Relaxed structures from a DFT study of the fcc Cu(111) / 4 atomic planes of Mo2N (fcc metal with ordered N in half of its octahedral holes)(001) / fcc Cu(111) junction

They can include metastable forms and reference structures, such as a clean host or a free molecule. Learned potentials proposed many of the starting structures, and made any amorphous part.

The stack (Cu102Mo24N12), relaxed in r2SCAN under constraints:
138
Lattice="4.3378 0 0 0 12.6828 0 0 0 41" pbc="T T F"
Cu 1.368 0 6.5
Cu 3.537 1.268 6.5
Cu 1.368 2.537 6.5
Cu 3.537 3.805 6.5
Cu 1.368 5.073 6.5
Cu 3.537 6.341 6.5
Cu 1.368 7.61 6.5
Cu 3.537 8.878 6.5
Cu 1.368 10.146 6.5
Cu 3.537 11.415 6.5
Cu 2.83 0 8.569
Cu 0.661 1.268 8.569
Cu 2.83 2.537 8.569
Cu 0.661 3.805 8.569
Cu 2.83 5.073 8.569
Cu 0.661 6.341 8.569
Cu 2.83 7.61 8.569
Cu 0.661 8.878 8.569
Cu 2.83 10.146 8.569
Cu 0.661 11.415 8.569
Cu 4.285 0.009 10.61
Cu 2.127 1.278 10.64
Cu 2.126 3.797 10.639
Cu 4.284 5.066 10.609
Cu 2.108 6.346 10.614
Cu 4.298 7.621 10.635
Cu 4.297 10.136 10.635
Cu 2.108 11.412 10.614
Cu 4.302 2.537 10.658
Cu 2.137 8.878 10.652
Cu 3.565 6.353 12.628
Cu 3.564 11.411 12.626
Cu 1.396 0.013 12.66
Cu 3.591 1.281 12.723
Cu 3.59 3.799 12.719
Cu 1.395 5.067 12.658
Cu 1.427 7.629 12.723
Cu 1.426 10.134 12.72
Cu 1.442 2.54 12.774
Cu 3.607 8.882 12.778
Cu 2.864 5.104 14.676
Cu 0.663 6.34 14.659
Cu 0.663 11.421 14.656
Cu 2.865 12.657 14.681
Cu 0.704 1.264 14.813
Cu 0.702 3.815 14.807
Cu 2.893 7.57 14.838
Cu 2.892 10.193 14.832
Cu 0.726 8.881 14.918
Cu 2.928 2.541 14.981
N 1.208 8.896 17.036
N 1.273 0.444 17.066
N 1.277 4.666 17.068
Mo 1.414 6.786 17.113
Mo 1.417 11.008 17.111
Mo 3.464 0.474 17.175
Mo 1.357 2.555 17.159
Mo 3.467 4.636 17.175
Mo 3.413 8.895 17.172
Mo 3.477 2.555 18.904
Mo 3.483 6.775 18.876
Mo 3.483 11.017 18.875
Mo 1.282 0.442 19.117
Mo 1.282 4.669 19.117
Mo 1.245 8.897 19.1
N 1.295 2.555 19.236
N 1.276 6.78 19.206
N 1.275 11.013 19.205
N 3.478 2.555 21.02
N 3.443 6.782 20.987
Mo 3.438 8.896 21.035
N 3.443 11.011 20.987
Mo 3.475 0.437 21.081
Mo 3.475 4.673 21.082
Mo 1.282 2.556 21.327
Mo 1.278 6.771 21.297
Mo 1.278 11.024 21.297
Mo 1.324 0.442 23.011
Mo 1.324 4.669 23.011
Mo 1.226 8.897 22.956
N 3.449 0.441 23.133
Mo 3.409 2.556 23.105
N 3.45 4.67 23.135
Mo 3.435 6.779 23.073
N 3.437 8.897 23.083
Mo 3.435 11.013 23.073
Cu 1.275 6.817 24.724
Cu 1.275 10.977 24.725
Cu 1.153 2.555 24.802
Cu 2.78 8.897 25.045
Cu 4.031 0.472 25.093
Cu 4.034 4.637 25.095
Cu 1.854 0.321 25.99
Cu 3.2 2.555 26.03
Cu 1.856 4.792 25.99
Cu 3.483 6.804 25.99
Cu 0.614 8.896 25.981
Cu 3.482 10.99 25.991
Cu 2.438 8.898 27.689
Cu 0.105 0.027 27.754
Cu 0.105 5.084 27.753
Cu 0.233 2.556 27.99
Cu 2.284 6.327 28.01
Cu 0.207 7.626 28.034
Cu 0.208 10.168 28.033
Cu 2.284 11.468 28.01
Cu 2.367 1.324 28.068
Cu 2.367 3.787 28.068
Cu 3.044 0.004 30.049
Cu 0.858 1.265 30.028
Cu 0.858 3.841 30.029
Cu 3.044 5.103 30.049
Cu 0.85 6.34 30.035
Cu 3.022 7.639 30.013
Cu 0.89 8.895 30.041
Cu 3.023 10.151 30.012
Cu 0.851 11.449 30.036
Cu 3.053 2.553 30.084
Cu 1.578 0.016 32.097
Cu 3.747 1.284 32.097
Cu 1.578 2.552 32.097
Cu 3.747 3.821 32.097
Cu 1.578 5.089 32.097
Cu 3.747 6.357 32.097
Cu 1.578 7.625 32.097
Cu 3.747 8.894 32.097
Cu 1.578 10.162 32.097
Cu 3.747 11.43 32.097
Cu 0.116 0.016 34.166
Cu 2.285 1.284 34.166
Cu 0.116 2.552 34.166
Cu 2.285 3.821 34.166
Cu 0.116 5.089 34.166
Cu 2.285 6.357 34.166
Cu 0.116 7.625 34.166
Cu 2.285 8.894 34.166
Cu 0.116 10.162 34.166
Cu 2.285 11.43 34.166

One of the parted halves (Cu50Mo24N12), relaxed in r2SCAN with the first 20 atoms held:
86
Lattice="4.3378 0 0 0 12.6828 0 0 0 41" pbc="T T F"
Cu 1.368 0 6.5
Cu 3.537 1.268 6.5
Cu 1.368 2.537 6.5
Cu 3.537 3.805 6.5
Cu 1.368 5.073 6.5
Cu 3.537 6.341 6.5
Cu 1.368 7.61 6.5
Cu 3.537 8.878 6.5
Cu 1.368 10.146 6.5
Cu 3.537 11.415 6.5
Cu 2.83 0 8.569
Cu 0.661 1.268 8.569
Cu 2.83 2.537 8.569
Cu 0.661 3.805 8.569
Cu 2.83 5.073 8.569
Cu 0.661 6.341 8.569
Cu 2.83 7.61 8.569
Cu 0.661 8.878 8.569
Cu 2.83 10.146 8.569
Cu 0.661 11.415 8.569
Cu 2.11 1.264 10.62
Cu 4.281 2.542 10.606
Cu 2.118 3.815 10.631
Cu 2.129 6.336 10.645
Cu 4.286 7.602 10.617
Cu 2.105 8.881 10.611
Cu 4.292 10.159 10.628
Cu 4.297 12.675 10.644
Cu 4.299 5.079 10.654
Cu 2.134 11.42 10.651
Cu 3.568 1.263 12.646
Cu 3.559 8.887 12.622
Cu 1.387 2.546 12.653
Cu 3.579 3.821 12.685
Cu 3.594 6.341 12.748
Cu 1.402 7.603 12.672
Cu 1.416 10.167 12.7
Cu 1.43 12.674 12.743
Cu 1.438 5.087 12.765
Cu 3.601 11.423 12.774
Cu 0.657 8.883 14.639
Cu 0.668 1.279 14.693
Cu 2.86 2.53 14.653
Cu 2.866 7.653 14.717
Cu 0.687 3.807 14.755
Cu 2.878 10.11 14.788
Cu 2.899 0.045 14.889
Cu 0.709 6.353 14.852
Cu 0.718 11.418 14.902
Cu 2.918 5.058 14.958
N 1.263 6.952 17.041
N 1.229 11.18 17.033
Mo 1.389 0.604 17.133
N 1.312 2.726 17.071
Mo 1.428 9.069 17.107
Mo 3.495 2.741 17.182
Mo 1.36 4.844 17.151
Mo 3.457 6.926 17.186
Mo 3.431 11.194 17.187
Mo 3.489 0.622 18.876
Mo 3.484 4.835 18.884
Mo 3.492 9.062 18.865
Mo 1.296 2.726 19.108
Mo 1.283 6.957 19.096
Mo 1.272 11.182 19.095
N 1.302 0.614 19.226
N 1.306 4.841 19.235
N 1.29 9.068 19.211
N 3.471 0.612 21.023
N 3.471 4.842 21.029
N 3.469 9.069 21.014
Mo 3.473 2.726 21.171
Mo 3.475 6.957 21.162
Mo 3.476 11.181 21.157
Mo 1.304 0.62 21.35
Mo 1.302 9.069 21.339
Mo 1.303 4.839 21.357
Mo 1.298 6.961 22.943
Mo 1.297 11.181 22.937
Mo 3.471 0.612 23.038
Mo 1.299 2.727 22.952
Mo 3.47 4.844 23.043
Mo 3.471 9.071 23.03
N 3.468 2.728 23.334
N 3.468 6.957 23.326
N 3.468 11.183 23.321

One of the parted halves (Cu50), relaxed in r2SCAN with the first 20 atoms held:
50
Lattice="4.3378 0 0 0 12.6828 0 0 0 41" pbc="T T F"
Cu 0.632 1.088 31.622
Cu 2.801 2.357 31.622
Cu 0.632 3.625 31.622
Cu 2.801 4.893 31.622
Cu 0.632 6.162 31.622
Cu 2.801 7.43 31.622
Cu 0.632 8.698 31.622
Cu 2.801 9.966 31.622
Cu 0.632 11.235 31.622
Cu 2.801 12.503 31.622
Cu 3.508 1.088 33.691
Cu 1.34 2.357 33.691
Cu 3.508 3.625 33.691
Cu 1.34 4.893 33.691
Cu 3.508 6.162 33.691
Cu 1.34 7.43 33.691
Cu 3.508 8.698 33.691
Cu 1.34 9.966 33.691
Cu 3.508 11.235 33.691
Cu 1.34 12.503 33.691
Cu 0.677 1.097 25.448
Cu 2.846 2.364 25.448
Cu 0.678 3.633 25.449
Cu 2.846 4.901 25.449
Cu 0.677 6.169 25.447
Cu 2.846 7.437 25.446
Cu 0.677 8.706 25.448
Cu 2.846 9.974 25.448
Cu 0.676 11.243 25.448
Cu 2.846 12.512 25.447
Cu 3.555 1.095 27.495
Cu 1.387 2.363 27.496
Cu 3.555 3.631 27.496
Cu 1.385 4.899 27.496
Cu 3.555 6.168 27.495
Cu 1.386 7.436 27.494
Cu 3.554 8.704 27.495
Cu 1.386 9.973 27.495
Cu 3.555 11.242 27.495
Cu 1.387 12.51 27.495
Cu 2.092 1.091 29.56
Cu 4.261 2.36 29.56
Cu 2.092 3.628 29.56
Cu 4.261 4.897 29.559
Cu 2.093 6.165 29.559
Cu 4.262 7.433 29.559
Cu 2.093 8.701 29.559
Cu 4.261 9.97 29.559
Cu 2.092 11.238 29.558
Cu 4.261 12.507 29.559
